Relaxed surfaces of Zr3Se (P42/n)

Miller indices refer to the conventional cell with roughly a = 11.0 Å, c = 5.5 Å. A slab's termination, or an adsorbate's site, needn't be the most stable one. Unless it was free, the lattice is the bulk crystal's, which may come from another functional.

A (110) slab with Se9Zr beyond the crystal's formula (32 Se and 70 Zr atoms), relaxed in r2SCAN:
102
Lattice="10.9973 0 0 0 15.4867 0 0 0 26.5122" pbc="T T F"
Se 2.448 6.515 7.47
Se 7.957 6.5 7.504
Se 3.088 14.167 7.52
Se 8.357 14.311 7.51
Se 5.454 1.893 8.057
Se 10.992 1.934 8.093
Se 5.512 9.636 8.053
Se 10.985 9.737 8.117
Zr 5.211 6.783 8.202
Zr 10.735 6.821 8.211
Zr 5.724 14.516 8.218
Zr 2.774 1.216 8.564
Zr 8.179 1.361 8.601
Zr 1.445 4.218 8.628
Zr 6.915 4.188 8.619
Zr 2.735 9.053 8.605
Zr 8.265 9.063 8.607
Zr 4.053 11.909 8.646
Zr 9.415 12.035 8.638
Zr 4.238 3.608 10.083
Zr 9.797 3.599 10.148
Zr 6.738 11.345 10.086
Zr 1.194 11.309 10.161
Zr 2.945 6.532 10.308
Zr 8.448 6.509 10.32
Zr 2.595 14.266 10.316
Zr 8 14.284 10.341
Se 10.776 13.619 10.543
Zr 0.295 0.915 10.619
Zr 5.724 0.876 10.666
Se 0.253 5.82 10.687
Se 5.733 5.809 10.678
Zr 5.261 8.613 10.657
Zr 10.755 8.563 10.701
Se 5.248 13.551 10.699
Se 3.018 1.312 11.299
Se 8.522 1.326 11.294
Se 2.479 9.068 11.308
Se 7.994 9.079 11.308
Zr 1.669 3.732 11.807
Zr 7.171 3.729 11.795
Zr 3.805 11.479 11.806
Zr 9.333 11.528 11.789
Zr 1.469 6.953 13
Zr 6.966 6.952 12.983
Zr 4.04 14.696 13.023
Zr 9.536 14.696 12.994
Zr 4.41 5.312 13.101
Zr 9.908 5.323 13.095
Zr 1.077 13.069 13.081
Zr 6.593 13.058 13.123
Zr 4.421 2.418 13.431
Zr 9.903 2.429 13.389
Zr 1.089 10.175 13.411
Zr 6.588 10.163 13.417
Zr 1.459 0.791 13.489
Zr 6.96 0.79 13.518
Zr 4.029 8.533 13.513
Zr 9.53 8.535 13.53
Zr 1.693 4.008 14.706
Zr 7.163 3.959 14.723
Zr 3.83 11.754 14.706
Zr 9.325 11.758 14.718
Se 3.02 6.419 15.205
Se 8.502 6.407 15.204
Se 2.48 14.175 15.213
Se 7.974 14.16 15.219
Se 0.251 1.936 15.813
Zr 5.741 6.924 15.811
Se 5.246 9.666 15.826
Se 10.763 9.678 15.834
Zr 10.772 14.611 15.846
Zr 0.238 6.874 15.855
Zr 5.204 14.572 15.893
Se 5.72 1.867 15.969
Zr 2.904 1.221 16.196
Zr 8.496 1.202 16.171
Zr 2.553 8.955 16.204
Zr 8.048 8.978 16.193
Zr 9.758 4.142 16.427
Zr 4.305 4.178 16.351
Zr 1.261 11.879 16.429
Zr 6.699 11.888 16.364
Zr 7.081 3.451 17.874
Zr 1.446 3.577 17.866
Zr 2.763 6.434 17.908
Zr 8.231 6.424 17.905
Zr 4.054 11.269 17.884
Zr 9.581 11.299 17.894
Zr 8.317 14.126 17.911
Zr 2.725 14.27 17.948
Zr 10.772 0.97 18.294
Zr 0.287 8.703 18.31
Zr 5.761 8.665 18.301
Se 5.511 5.75 18.395
Se 5.504 13.553 18.419
Se 10.984 5.851 18.459
Se 0.045 13.594 18.455
Se 8.139 1.176 19.002
Se 2.411 1.32 18.992
Se 3.051 8.971 19.042
Se 8.539 8.987 19.008

A (110) slab with Se3Zr beyond the crystal's formula (32 Se and 88 Zr atoms), relaxed in r2SCAN:
120
Lattice="10.9973 0 0 5.4987 15.4867 0 0 0 28.8931" pbc="T T F"
Zr 9.763 4.199 7.714
Zr 12.187 11.993 7.726
Zr 8.472 1.349 7.836
Se 11.191 1.881 7.908
Zr 13.501 9.105 7.878
Se 10.768 9.66 7.892
Se 5.801 1.926 8.013
Se 5.17 9.677 8.008
Zr 11.206 6.868 8.13
Zr 5.355 14.63 8.259
Zr 10.804 14.756 8.266
Zr 5.686 7.094 8.357
Se 2.974 6.442 8.487
Se 8.422 6.475 8.501
Se 13.585 14.202 8.49
Se 8.084 14.229 8.559
Zr 7.2 3.977 9.149
Zr 12.398 4.155 9.092
Zr 9.569 11.922 9.118
Zr 14.801 11.729 9.159
Zr 1.567 0.89 10.183
Zr 9.442 8.611 10.177
Zr 7.015 0.802 10.393
Zr 4.51 2.369 10.45
Zr 9.897 2.452 10.413
Zr 3.986 8.538 10.395
Zr 6.497 10.118 10.426
Zr 12.077 10.221 10.423
Zr 9.83 5.379 10.694
Zr 12.173 13.108 10.731
Zr 4.272 5.331 10.773
Zr 12.416 6.969 10.788
Zr 6.734 13.096 10.761
Zr 15.078 14.693 10.827
Zr 6.949 6.897 10.872
Zr 9.557 14.678 10.891
Zr 1.639 3.746 11.981
Zr 7.088 3.713 12.049
Zr 9.371 11.488 11.98
Zr 14.897 11.46 12.068
Se 3.005 1.319 12.534
Se 7.988 9.072 12.511
Se 8.524 1.339 12.582
Se 13.47 9.071 12.576
Zr 11.254 0.892 13.123
Se 11.197 5.857 13.105
Zr 10.737 8.641 13.115
Se 5.308 13.597 13.129
Zr 5.733 0.896 13.199
Se 5.678 5.843 13.175
Zr 5.27 8.629 13.183
Se 10.811 13.598 13.175
Zr 2.904 6.465 13.533
Zr 8.397 6.485 13.542
Zr 8.076 14.22 13.547
Zr 6.788 11.364 13.636
Zr 13.607 14.226 13.557
Zr 4.202 3.616 13.661
Zr 9.718 3.643 13.65
Zr 12.284 11.375 13.667
Zr 6.778 4.1 15.243
Zr 12.294 4.127 15.233
Zr 9.711 11.855 15.226
Zr 8.388 9.004 15.336
Zr 13.919 9.01 15.346
Zr 15.207 11.866 15.257
Zr 2.595 1.279 15.361
Zr 8.099 1.258 15.351
Se 10.818 1.901 15.718
Zr 10.763 6.847 15.694
Se 11.183 9.632 15.718
Zr 5.727 14.601 15.71
Se 5.299 1.886 15.788
Zr 5.242 6.851 15.77
Se 5.689 9.633 15.764
Zr 11.257 14.589 15.778
Se 7.972 6.404 16.311
Se 8.525 14.159 16.317
Se 2.494 6.424 16.359
Se 14.006 14.158 16.382
Zr 9.408 4.03 16.844
Zr 7.097 11.77 16.825
Zr 3.86 3.998 16.912
Zr 12.624 11.742 16.913
Zr 9.547 0.846 18.022
Zr 12.438 8.552 18.002
Zr 4.08 0.774 18.105
Zr 1.227 2.412 18.12
Zr 6.917 8.537 18.066
Zr 4.263 10.134 18.132
Zr 6.666 2.365 18.199
Zr 9.822 10.122 18.162
Zr 11.986 5.374 18.443
Zr 6.599 5.291 18.48
Zr 9.481 6.942 18.5
Zr 9.918 13.01 18.47
Zr 15.498 13.112 18.467
Zr 7.011 14.692 18.498
Zr 3.931 6.853 18.71
Zr 12.553 14.619 18.716
Zr 9.296 3.767 19.744
Zr 7.193 11.501 19.734
Zr 4.098 3.589 19.801
Zr 12.426 11.308 19.775
Se 13.911 9.001 20.334
Se 2.525 1.301 20.406
Se 8.074 1.268 20.392
Se 8.41 9.028 20.403
Zr 10.81 0.65 20.536
Zr 11.19 8.474 20.627
Zr 5.642 8.6 20.634
Zr 5.29 0.875 20.763
Se 10.695 5.818 20.88
Se 5.827 13.553 20.885
Se 5.305 5.863 20.985
Se 11.227 13.57 21.001
Zr 8.493 14.125 21.015
Zr 8.024 6.395 21.057
Zr 6.733 3.545 21.179
Zr 9.808 11.237 21.167

A (110) slab with Se10 beyond the crystal's formula (32 Se and 66 Zr atoms), relaxed in r2SCAN:
98
Lattice="10.9973 0 0 0 15.4867 0 0 0 26.5122" pbc="T T F"
Se 2.41 6.45 7.501
Se 2.918 14.118 7.545
Se 8.069 14.384 7.514
Se 7.952 6.502 7.586
Se 5.351 1.917 8.096
Se 10.867 1.936 8.113
Se 5.394 9.589 8.079
Zr 5.141 6.754 8.206
Zr 10.729 6.871 8.222
Se 0.081 9.586 8.221
Zr 5.53 14.589 8.194
Zr 2.69 1.221 8.584
Zr 8.085 1.369 8.614
Zr 6.863 4.196 8.599
Zr 2.701 8.99 8.595
Zr 1.371 4.164 8.654
Zr 4 11.892 8.683
Zr 4.211 3.615 10.107
Zr 1.156 11.286 10.071
Zr 6.658 11.325 10.115
Zr 9.767 3.6 10.226
Zr 8.006 14.2 10.247
Zr 2.922 6.509 10.325
Zr 8.462 6.504 10.296
Zr 2.585 14.279 10.346
Zr 0.27 0.896 10.63
Se 10.788 13.62 10.587
Zr 5.718 0.856 10.675
Se 0.211 5.831 10.7
Se 5.726 5.818 10.677
Zr 5.217 8.609 10.68
Se 5.242 13.559 10.685
Zr 10.782 8.537 10.788
Se 8.03 9.121 11.168
Se 3.004 1.324 11.3
Se 8.5 1.277 11.297
Se 2.475 9.086 11.297
Zr 1.631 3.724 11.811
Zr 7.149 3.714 11.783
Zr 3.801 11.503 11.818
Zr 9.325 11.547 11.82
Zr 1.468 6.95 13.024
Zr 7.017 6.906 12.972
Zr 4.04 14.697 13.02
Zr 9.542 14.68 12.98
Zr 4.43 5.314 13.113
Zr 9.865 5.347 13.113
Zr 1.09 13.063 13.095
Zr 6.607 13.063 13.081
Zr 4.409 2.424 13.417
Zr 9.889 2.423 13.431
Zr 6.631 10.14 13.399
Zr 1.068 10.173 13.399
Zr 1.458 0.79 13.492
Zr 6.954 0.807 13.532
Zr 4.031 8.537 13.488
Zr 9.479 8.58 13.54
Zr 7.171 3.94 14.692
Zr 1.698 3.984 14.694
Zr 3.867 11.763 14.701
Zr 9.347 11.773 14.729
Se 3.023 6.4 15.215
Se 2.495 14.163 15.212
Se 7.996 14.21 15.215
Se 8.466 6.366 15.344
Zr 5.714 6.95 15.724
Se 0.257 1.928 15.828
Zr 0.282 6.877 15.832
Se 5.287 9.656 15.812
Se 10.77 9.669 15.836
Zr 10.778 14.631 15.837
Se 5.708 1.867 15.925
Zr 5.229 14.591 15.882
Zr 2.914 1.208 16.166
Zr 2.577 8.978 16.187
Zr 8.034 8.983 16.216
Zr 8.49 1.287 16.266
Zr 6.729 11.887 16.286
Zr 4.342 4.201 16.441
Zr 9.838 4.162 16.398
Zr 1.287 11.871 16.405
Zr 1.499 3.595 17.829
Zr 2.798 6.497 17.917
Zr 4.128 11.323 17.859
Zr 9.633 11.291 17.913
Zr 8.411 14.118 17.898
Zr 2.809 14.265 17.929
Zr 10.966 0.898 18.318
Se 5.417 5.9 18.291
Zr 5.767 8.616 18.291
Zr 0.357 8.733 18.306
Se 0.105 5.898 18.433
Se 0.148 13.569 18.416
Se 5.629 13.551 18.399
Se 8.544 8.985 18.926
Se 8.427 1.103 18.998
Se 2.581 1.369 18.968
Se 3.088 9.037 19.011

A (110) slab with Se2 beyond the crystal's formula (32 Se and 90 Zr atoms), relaxed in r2SCAN:
122
Lattice="10.9973 0 0 0 15.4867 0 0 0 28.8931" pbc="T T F"
Zr 9.82 3.502 7.731
Zr 6.689 11.245 7.716
Zr 4.262 3.504 7.788
Zr 8.471 6.356 7.831
Se 5.77 5.806 7.923
Se 0.194 5.851 7.91
Se 5.284 13.586 7.911
Zr 8.02 14.124 7.859
Se 10.687 13.575 8.01
Zr 5.704 0.932 8.126
Zr 0.214 0.756 8.279
Zr 5.269 8.49 8.255
Zr 10.829 8.583 8.254
Se 8.439 1.292 8.504
Se 8.066 9.012 8.478
Se 2.959 1.255 8.565
Se 2.556 9.026 8.551
Zr 1.509 3.656 9.146
Zr 7.092 3.695 9.114
Zr 4.075 11.325 9.117
Zr 9.293 11.502 9.14
Zr 1.566 6.862 10.158
Zr 3.971 14.615 10.192
Zr 6.981 6.929 10.348
Zr 4.414 5.327 10.427
Zr 9.9 5.312 10.414
Zr 6.603 13.014 10.426
Zr 1.001 13.108 10.422
Zr 9.479 14.701 10.387
Zr 4.344 2.387 10.714
Zr 9.826 2.396 10.734
Zr 6.661 10.121 10.709
Zr 6.924 0.783 10.827
Zr 9.569 8.543 10.818
Zr 1.227 10.139 10.761
Zr 1.462 0.819 10.884
Zr 4.037 8.566 10.884
Zr 1.611 4.016 12.032
Zr 3.866 11.748 11.988
Zr 9.408 11.769 12.043
Zr 7.09 4.013 12.07
Se 2.991 6.437 12.522
Se 2.504 14.166 12.507
Se 8.503 6.409 12.558
Se 7.987 14.147 12.591
Zr 0.243 6.868 13.128
Se 5.298 9.642 13.149
Se 10.811 9.633 13.144
Zr 5.257 14.581 13.132
Se 0.199 1.897 13.151
Se 5.691 1.873 13.152
Zr 5.725 6.857 13.166
Zr 10.78 14.598 13.163
Zr 8.102 9.008 13.519
Zr 2.925 1.267 13.571
Zr 8.411 1.268 13.557
Zr 4.206 4.123 13.637
Zr 2.574 9.028 13.583
Zr 1.295 11.872 13.633
Zr 9.715 4.121 13.657
Zr 6.782 11.851 13.668
Zr 6.781 3.622 15.236
Zr 9.714 11.379 15.225
Zr 1.293 3.621 15.256
Zr 2.574 6.476 15.322
Zr 8.085 6.475 15.337
Zr 4.203 11.358 15.26
Zr 2.925 14.202 15.31
Zr 8.394 14.222 15.374
Zr 10.771 0.886 15.727
Se 5.299 5.846 15.742
Se 10.805 5.87 15.741
Zr 5.716 8.632 15.73
Se 0.201 13.588 15.745
Se 5.685 13.597 15.749
Zr 5.256 0.876 15.765
Zr 0.242 8.649 15.761
Se 7.993 1.335 16.335
Se 8.509 9.083 16.302
Se 2.507 1.306 16.371
Se 2.994 9.064 16.386
Zr 9.406 3.73 16.823
Zr 3.888 3.728 16.861
Zr 1.632 11.482 16.905
Zr 7.088 11.461 16.85
Zr 4.037 6.925 18.009
Zr 1.461 14.664 18.009
Zr 9.572 6.96 18.066
Zr 4.272 13.091 18.132
Zr 6.927 14.688 18.076
Zr 6.67 5.348 18.159
Zr 1.155 5.356 18.179
Zr 9.835 13.109 18.184
Zr 9.515 0.815 18.545
Zr 1.085 2.417 18.466
Zr 6.596 2.431 18.479
Zr 7.017 8.529 18.506
Zr 4.497 10.122 18.471
Zr 9.893 10.216 18.467
Zr 3.932 0.881 18.735
Zr 1.528 8.615 18.701
Zr 3.99 4.087 19.747
Zr 9.404 4.048 19.779
Zr 7.203 11.728 19.754
Zr 1.424 11.905 19.776
Se 2.54 6.489 20.328
Se 2.943 14.204 20.342
Se 8.057 6.451 20.389
Se 8.43 14.218 20.415
Zr 5.285 6.987 20.614
Zr 5.667 14.647 20.639
Zr 0.23 14.74 20.638
Zr 10.792 6.812 20.767
Se 5.809 9.655 20.883
Se 5.305 1.892 20.983
Se 10.726 1.937 20.97
Zr 8.476 9.106 21.034
Se 0.215 9.644 20.982
Zr 8.025 1.387 21.062
Zr 1.237 4.24 21.105
Zr 6.676 4.241 21.162
Zr 9.807 11.985 21.177

A (110) slab with Se2Zr2 beyond the crystal's formula (32 Se and 92 Zr atoms), relaxed in r2SCAN:
124
Lattice="10.9973 0 0 0 15.4867 0 0 0 28.8931" pbc="T T F"
Zr 4.289 3.53 7.721
Zr 6.741 11.308 7.695
Zr 9.824 3.529 7.751
Zr 8.473 6.37 7.838
Se 0.238 5.88 7.87
Se 5.734 5.859 7.861
Zr 2.964 6.355 7.857
Se 5.291 13.613 7.9
Zr 8.038 14.144 7.851
Se 10.708 13.611 8.006
Zr 5.699 0.93 8.155
Zr 5.334 8.585 8.158
Zr 0.205 0.798 8.276
Zr 10.867 8.551 8.266
Se 8.122 9.052 8.444
Se 2.946 1.283 8.547
Se 8.433 1.319 8.511
Se 2.585 9.047 8.468
Zr 1.597 3.745 9.145
Zr 7.095 3.74 9.122
Zr 4.099 11.347 9.091
Zr 9.323 11.539 9.138
Zr 3.963 14.626 10.197
Zr 1.498 6.921 10.343
Zr 6.984 6.935 10.329
Zr 4.407 5.295 10.431
Zr 9.899 5.323 10.415
Zr 6.6 13.035 10.417
Zr 1.003 13.128 10.431
Zr 9.488 14.712 10.388
Zr 4.327 2.378 10.727
Zr 9.818 2.402 10.742
Zr 6.668 10.135 10.681
Zr 1.223 10.155 10.746
Zr 6.926 0.793 10.822
Zr 4.048 8.538 10.81
Zr 9.544 8.569 10.827
Zr 1.465 0.834 10.883
Zr 3.867 11.752 11.974
Zr 9.415 11.78 12.046
Zr 1.614 4.012 12.076
Zr 7.112 4.015 12.066
Se 2.505 14.168 12.52
Se 3.01 6.424 12.56
Se 8.503 6.424 12.554
Se 7.986 14.151 12.583
Se 5.701 1.877 13.14
Zr 5.737 6.865 13.142
Se 5.29 9.641 13.108
Se 10.806 9.64 13.144
Zr 5.256 14.576 13.133
Se 0.194 1.886 13.163
Zr 0.234 6.872 13.156
Zr 10.782 14.591 13.184
Zr 8.087 9.022 13.535
Zr 2.931 1.259 13.558
Zr 8.416 1.266 13.552
Zr 4.216 4.116 13.648
Zr 2.579 9.029 13.553
Zr 1.298 11.869 13.642
Zr 9.712 4.123 13.655
Zr 6.778 11.852 13.656
Zr 1.283 3.628 15.245
Zr 6.784 3.62 15.238
Zr 9.718 11.378 15.237
Zr 2.568 6.484 15.335
Zr 8.08 6.477 15.341
Zr 4.201 11.362 15.251
Zr 2.919 14.201 15.34
Zr 8.409 14.208 15.358
Zr 5.265 0.871 15.737
Se 5.304 5.857 15.73
Zr 5.714 8.639 15.709
Se 5.69 13.59 15.749
Zr 10.759 0.879 15.751
Se 10.795 5.866 15.754
Zr 0.242 8.654 15.76
Se 0.209 13.589 15.785
Se 2.489 1.319 16.333
Se 7.993 1.319 16.339
Se 8.51 9.079 16.311
Se 2.994 9.062 16.373
Zr 3.885 3.731 16.817
Zr 9.384 3.728 16.827
Zr 7.081 11.45 16.847
Zr 1.632 11.478 16.919
Zr 4.034 6.909 18.01
Zr 9.57 6.95 18.071
Zr 4.275 13.075 18.147
Zr 1.45 14.692 18.083
Zr 6.952 14.661 18.066
Zr 6.678 5.341 18.151
Zr 1.172 5.366 18.166
Zr 9.828 13.095 18.212
Zr 4.001 0.823 18.55
Zr 1.091 2.449 18.462
Zr 6.597 2.421 18.478
Zr 7.008 8.518 18.505
Zr 4.496 10.102 18.462
Zr 9.896 10.195 18.476
Zr 9.512 0.808 18.564
Zr 1.536 8.604 18.697
Zr 3.901 3.998 19.748
Zr 9.401 4.003 19.771
Zr 7.173 11.691 19.755
Zr 1.399 11.883 19.802
Se 2.553 6.46 20.346
Se 8.063 6.424 20.382
Se 2.914 14.183 20.425
Se 8.374 14.178 20.449
Zr 5.294 6.945 20.617
Zr 5.628 14.679 20.627
Zr 10.797 6.813 20.738
Zr 0.165 14.645 20.735
Se 5.788 9.619 20.887
Zr 2.535 1.388 21.036
Se 5.261 1.863 21.023
Se 10.762 1.884 21.032
Zr 8.458 9.086 21.042
Se 0.207 9.617 20.993
Zr 8.023 1.374 21.055
Zr 6.672 4.214 21.142
Zr 1.209 4.213 21.172
Zr 9.755 11.922 21.198

A (110) slab with SeZr beyond the crystal's formula (32 Se and 94 Zr atoms), relaxed in r2SCAN:
126
Lattice="10.9973 0 0 0 15.4867 0 0 0 28.8931" pbc="T T F"
Zr 9.825 3.522 7.732
Zr 4.291 3.55 7.714
Zr 6.713 11.296 7.703
Zr 2.955 6.352 7.848
Zr 1.227 11.275 7.774
Zr 8.045 14.107 7.84
Se 0.228 5.881 7.885
Se 5.73 5.874 7.872
Zr 8.457 6.363 7.85
Se 5.297 13.619 7.909
Se 10.742 13.592 7.923
Zr 5.721 0.927 8.166
Zr 5.31 8.607 8.168
Zr 10.807 8.644 8.153
Zr 0.226 0.82 8.26
Se 2.967 1.297 8.544
Se 8.45 1.306 8.509
Se 2.577 9.048 8.504
Se 8.076 9.052 8.474
Zr 1.599 3.744 9.139
Zr 7.101 3.746 9.127
Zr 3.994 11.43 9.131
Zr 9.414 11.472 9.115
Zr 3.968 14.643 10.191
Zr 1.476 6.939 10.337
Zr 6.984 6.932 10.333
Zr 9.519 14.691 10.348
Zr 4.395 5.304 10.425
Zr 9.891 5.305 10.428
Zr 1.093 13.092 10.429
Zr 6.601 13.053 10.419
Zr 4.34 2.388 10.723
Zr 9.834 2.394 10.73
Zr 6.659 10.138 10.706
Zr 1.157 10.159 10.7
Zr 6.942 0.793 10.82
Zr 4.034 8.541 10.828
Zr 9.529 8.552 10.834
Zr 1.477 0.846 10.877
Zr 3.894 11.768 12.028
Zr 1.612 4.017 12.068
Zr 7.112 4.013 12.063
Zr 9.415 11.765 12.066
Se 2.523 14.183 12.526
Se 2.993 6.427 12.553
Se 8.492 6.421 12.563
Se 8.007 14.153 12.559
Se 5.708 1.883 13.138
Zr 5.725 6.866 13.136
Se 5.284 9.638 13.124
Se 10.795 9.628 13.142
Zr 5.278 14.595 13.133
Se 0.204 1.887 13.163
Zr 0.221 6.863 13.15
Zr 10.788 14.595 13.169
Zr 8.423 1.266 13.544
Zr 2.941 1.273 13.568
Zr 4.215 4.121 13.642
Zr 2.565 9.027 13.562
Zr 8.069 9.02 13.557
Zr 1.292 11.871 13.638
Zr 9.711 4.118 13.658
Zr 6.782 11.859 13.65
Zr 6.785 3.626 15.235
Zr 9.714 11.371 15.243
Zr 1.283 3.622 15.251
Zr 2.558 6.47 15.325
Zr 8.073 6.478 15.349
Zr 4.206 11.359 15.255
Zr 2.933 14.203 15.331
Zr 8.427 14.21 15.336
Zr 5.278 0.88 15.743
Se 5.294 5.857 15.73
Zr 5.708 8.635 15.724
Zr 10.771 0.878 15.757
Se 10.788 5.86 15.755
Zr 0.221 8.635 15.76
Se 0.214 13.592 15.769
Se 5.701 13.602 15.751
Se 2.506 1.316 16.34
Se 8.004 1.322 16.33
Se 8.489 9.077 16.334
Se 2.976 9.047 16.367
Zr 3.887 3.727 16.825
Zr 9.384 3.73 16.831
Zr 7.081 11.465 16.827
Zr 1.605 11.462 16.865
Zr 4.021 6.898 18.016
Zr 9.554 6.951 18.073
Zr 1.464 14.689 18.065
Zr 6.967 14.678 18.059
Zr 6.662 5.349 18.163
Zr 1.158 5.355 18.17
Zr 4.341 13.071 18.193
Zr 9.836 13.092 18.187
Zr 1.103 2.44 18.468
Zr 6.605 2.439 18.465
Zr 6.977 8.539 18.545
Zr 4.406 10.138 18.464
Zr 9.895 10.177 18.474
Zr 4.023 0.804 18.557
Zr 9.512 0.811 18.56
Zr 1.531 8.587 18.702
Zr 3.9 3.999 19.754
Zr 9.395 3.997 19.767
Zr 1.504 11.8 19.763
Zr 7.082 11.758 19.779
Se 2.532 6.447 20.349
Se 8.046 6.437 20.384
Se 2.922 14.182 20.39
Se 8.42 14.178 20.419
Zr 5.273 6.923 20.633
Zr 10.775 6.816 20.727
Zr 0.189 14.623 20.725
Zr 5.689 14.586 20.74
Zr 2.544 1.392 21.046
Zr 8.039 1.381 21.043
Se 5.27 1.863 21.008
Se 10.766 1.869 21.021
Se 0.201 9.611 20.984
Se 5.754 9.638 20.97
Zr 8.451 9.123 21.053
Zr 4.272 11.955 21.119
Zr 1.207 4.193 21.179
Zr 6.671 4.222 21.161
Zr 9.783 11.934 21.19

A (110) slab (16 Se and 48 Zr atoms), relaxed in r2SCAN:
64
Lattice="5.4987 0 0 0 15.4867 0 0 0 28.8931" pbc="T T F"
Zr 4.28 3.589 7.706
Zr 1.219 11.332 7.706
Zr 2.947 6.384 7.842
Zr 2.552 14.127 7.842
Se 0.222 5.912 7.869
Se 5.277 13.655 7.869
Zr 0.187 0.908 8.178
Zr 5.312 8.651 8.178
Se 2.916 1.34 8.481
Se 2.582 9.083 8.481
Zr 1.572 3.773 9.128
Zr 3.926 11.517 9.128
Zr 1.48 6.949 10.338
Zr 4.019 14.692 10.338
Zr 4.395 5.322 10.418
Zr 1.104 13.065 10.418
Zr 4.329 2.41 10.711
Zr 1.17 10.153 10.711
Zr 1.467 0.818 10.829
Zr 4.031 8.561 10.829
Zr 1.607 4.023 12.061
Zr 3.891 11.766 12.061
Se 2.992 6.423 12.557
Se 2.506 14.166 12.557
Se 0.211 1.888 13.131
Se 5.288 9.631 13.131
Zr 0.221 6.857 13.155
Zr 5.278 14.6 13.155
Zr 2.937 1.272 13.548
Zr 2.562 9.015 13.548
Zr 4.214 4.118 13.65
Zr 1.285 11.861 13.65
Zr 1.285 3.625 15.243
Zr 4.214 11.369 15.243
Zr 2.562 6.472 15.345
Zr 2.937 14.215 15.345
Zr 5.278 0.886 15.738
Zr 0.221 8.63 15.738
Se 5.288 5.856 15.762
Se 0.211 13.599 15.762
Se 2.506 1.32 16.336
Se 2.992 9.064 16.336
Zr 3.891 3.721 16.832
Zr 1.607 11.464 16.832
Zr 4.031 6.926 18.064
Zr 1.467 14.669 18.064
Zr 1.17 5.334 18.182
Zr 4.329 13.077 18.182
Zr 1.104 2.421 18.475
Zr 4.395 10.165 18.475
Zr 4.019 0.795 18.555
Zr 1.48 8.538 18.555
Zr 3.926 3.97 19.765
Zr 1.572 11.713 19.765
Se 2.582 6.403 20.412
Se 2.916 14.147 20.412
Zr 5.312 6.836 20.715
Zr 0.187 14.579 20.715
Se 5.277 1.831 21.024
Se 0.222 9.575 21.024
Zr 2.552 1.36 21.051
Zr 2.947 9.103 21.051
Zr 1.219 4.155 21.187
Zr 4.28 11.898 21.187

A (110) slab with O added as an adsorbate (1 O, 32 Se and 96 Zr atoms), relaxed in r2SCAN with the first 64 atoms held:
129
Lattice="10.9973 0 0 0 15.4867 0 0 0 28.8931" pbc="T T F"
Zr 4.28 3.589 6.456
Zr 9.779 3.589 6.456
Zr 1.219 11.332 6.456
Zr 6.717 11.332 6.456
Se 0.222 5.912 6.619
Se 5.721 5.912 6.619
Zr 2.946 6.384 6.592
Zr 8.445 6.384 6.592
Se 5.277 13.656 6.619
Se 10.775 13.656 6.619
Zr 2.552 14.127 6.592
Zr 8.051 14.127 6.592
Zr 0.187 0.908 6.928
Zr 5.685 0.908 6.928
Zr 5.312 8.651 6.928
Zr 10.811 8.651 6.928
Se 2.916 1.34 7.231
Se 8.415 1.34 7.231
Se 2.582 9.083 7.231
Se 8.081 9.083 7.231
Zr 1.572 3.773 7.878
Zr 7.071 3.773 7.878
Zr 3.926 11.517 7.878
Zr 9.425 11.517 7.878
Zr 1.48 6.949 9.088
Zr 6.978 6.949 9.088
Zr 4.019 14.692 9.088
Zr 9.518 14.692 9.088
Zr 4.395 5.322 9.168
Zr 9.893 5.322 9.168
Zr 1.104 13.065 9.168
Zr 6.603 13.065 9.168
Zr 4.329 2.41 9.461
Zr 9.827 2.41 9.461
Zr 1.17 10.153 9.461
Zr 6.669 10.153 9.461
Zr 1.467 0.818 9.579
Zr 6.966 0.818 9.579
Zr 4.031 8.561 9.579
Zr 9.53 8.561 9.579
Zr 1.607 4.023 10.811
Zr 7.106 4.023 10.811
Zr 3.891 11.766 10.811
Zr 9.39 11.766 10.811
Se 2.992 6.423 11.307
Se 8.491 6.423 11.307
Se 2.506 14.166 11.307
Se 8.005 14.166 11.307
Se 0.211 1.888 11.881
Se 5.71 1.888 11.881
Zr 0.221 6.857 11.905
Zr 5.72 6.857 11.905
Se 5.288 9.631 11.881
Se 10.786 9.631 11.881
Zr 5.278 14.6 11.905
Zr 10.776 14.6 11.905
Zr 2.937 1.272 12.298
Zr 8.435 1.272 12.298
Zr 2.562 9.015 12.298
Zr 8.061 9.015 12.298
Zr 4.214 4.118 12.4
Zr 9.712 4.118 12.4
Zr 1.285 11.861 12.4
Zr 6.784 11.861 12.4
Zr 1.286 3.622 13.992
Zr 6.784 3.625 13.99
Zr 4.207 11.364 13.99
Zr 9.714 11.368 13.997
Zr 2.559 6.472 14.094
Zr 8.058 6.472 14.093
Zr 2.935 14.207 14.096
Zr 8.437 14.21 14.091
Zr 5.28 0.881 14.488
Zr 10.783 0.875 14.49
Se 5.285 5.855 14.507
Se 10.788 5.857 14.509
Zr 0.219 8.637 14.497
Zr 5.717 8.628 14.486
Se 0.216 13.593 14.516
Se 5.709 13.595 14.501
Se 2.509 1.311 15.091
Se 8.005 1.321 15.08
Se 2.987 9.062 15.09
Se 8.497 9.063 15.098
Zr 3.891 3.717 15.575
Zr 9.393 3.72 15.576
Zr 1.603 11.465 15.614
Zr 7.11 11.463 15.581
Zr 4.026 6.923 16.808
Zr 9.529 6.921 16.814
Zr 1.478 14.651 16.822
Zr 6.965 14.673 16.807
Zr 1.172 5.331 16.928
Zr 6.665 5.328 16.924
Zr 4.321 13.078 16.907
Zr 9.798 13.094 16.916
Zr 1.107 2.414 17.231
Zr 6.609 2.422 17.221
Zr 4.381 10.165 17.226
Zr 4.025 0.789 17.309
Zr 9.518 0.803 17.295
Zr 1.465 8.539 17.313
Zr 6.962 8.518 17.292
Zr 9.879 10.173 17.275
Zr 3.924 3.966 18.507
Zr 9.428 3.973 18.502
Zr 7.049 11.691 18.491
Zr 1.591 11.756 18.694
Se 3.001 14.176 19.148
Se 2.59 6.399 19.154
Se 8.085 6.381 19.153
Se 8.413 14.17 19.18
Zr 5.319 6.818 19.466
Zr 10.818 6.816 19.467
Zr 0.174 14.602 19.51
Zr 5.719 14.607 19.463
Zr 2.541 1.359 19.805
Zr 8.059 1.379 19.797
Se 5.274 1.838 19.767
Se 10.778 1.857 19.772
Zr 8.402 9.033 19.817
Zr 2.954 9.09 19.801
Se 0.197 9.535 19.831
Se 5.713 9.537 19.779
Zr 1.23 4.16 19.947
Zr 6.716 4.152 19.947
Zr 4.351 11.9 19.918
Zr 9.691 11.925 19.957
O 0.528 12.738 20.321
